Relaxed structures from a DFT study of the reaction MoO2Cl2* → MoOCl2* + O* on Si-terminated tetragonal MoSi2(112) precovered with 4.8 Cl per nm²

They can include metastable forms and reference structures, such as a clean host or a free molecule. Learned potentials proposed many of the starting structures, and made any amorphous part.

A slab (Cl6Mo24Si60), relaxed in rev-vdW-DF2 with the first 48 atoms held:
90
Lattice="12.8556 0 0 -3.222 9.6417 0 0 0 25" pbc="T T F"
Si 3.178 3.18 6
Si 9.606 3.18 6
Si -0.039 6.394 6
Si 6.389 6.394 6
Si 3.172 9.608 6
Si 9.6 9.608 6
Si 5.609 2.397 6.673
Si 12.036 2.397 6.673
Si 2.392 5.611 6.673
Si 8.82 5.611 6.673
Si -0.825 8.825 6.673
Si 5.603 8.825 6.673
Mo 1.581 1.583 7.321
Mo 8.009 1.583 7.321
Mo 4.793 4.797 7.321
Mo 11.22 4.797 7.321
Mo 1.576 8.011 7.321
Mo 8.004 8.011 7.321
Si 3.982 0.769 7.968
Si 10.41 0.769 7.968
Si 0.765 3.983 7.968
Si 7.193 3.983 7.968
Si 3.977 7.197 7.968
Si 10.404 7.197 7.968
Si 3.196 3.199 8.641
Si 9.624 3.199 8.641
Si -0.02 6.413 8.641
Si 6.407 6.413 8.641
Si 3.191 9.627 8.641
Si 9.619 9.627 8.641
Mo 5.597 2.385 9.289
Mo 12.024 2.385 9.289
Mo 2.38 5.599 9.289
Mo 8.808 5.599 9.289
Mo -0.836 8.813 9.289
Mo 5.591 8.813 9.289
Si 1.57 1.571 9.937
Si 7.997 1.571 9.937
Si 4.781 4.785 9.937
Si 11.209 4.785 9.937
Si 1.564 7.999 9.937
Si 7.992 7.999 9.937
Si 4 0.787 10.609
Si 10.428 0.787 10.609
Si 0.784 4.001 10.609
Si 7.212 4.001 10.609
Si 3.995 7.215 10.609
Si 10.423 7.215 10.609
Mo -0.029 6.406 11.237
Mo 6.401 6.415 11.248
Mo 3.188 9.622 11.248
Mo 9.619 9.628 11.241
Mo 3.192 3.198 11.25
Mo 9.623 3.203 11.256
Si 2.415 5.577 11.84
Si 5.614 2.415 11.86
Si 12.034 2.407 11.866
Si 8.833 5.616 11.871
Si -0.818 8.801 11.874
Si 5.605 8.831 11.856
Si -1.611 4.825 12.704
Si 1.541 8.066 12.671
Si 1.568 1.576 12.759
Si 7.992 1.583 12.806
Si 4.776 4.793 12.794
Si 7.991 8.002 12.752
Mo 4.008 0.807 13.124
Mo 10.432 0.791 13.122
Mo 7.22 4.017 13.127
Mo -2.418 7.239 13.144
Mo 4.007 7.248 13.149
Mo 0.786 3.998 13.152
Si 9.592 3.199 13.84
Si 6.359 6.399 13.832
Si 3.131 9.621 13.841
Si 9.554 9.606 13.822
Si 3.127 3.181 13.868
Si 2.061 6.03 14.178
Si -0.352 6.222 14.344
Si 12.043 2.426 14.478
Si 5.584 2.512 14.459
Si 8.761 5.778 14.487
Si 5.602 8.946 14.466
Si -0.888 9.021 14.461
Cl -0.534 5.765 16.395
Cl 5.617 2.515 16.546
Cl -0.923 9.236 16.535
Cl 12.053 2.248 16.555
Cl 8.658 5.751 16.57
Cl 5.589 8.942 16.552
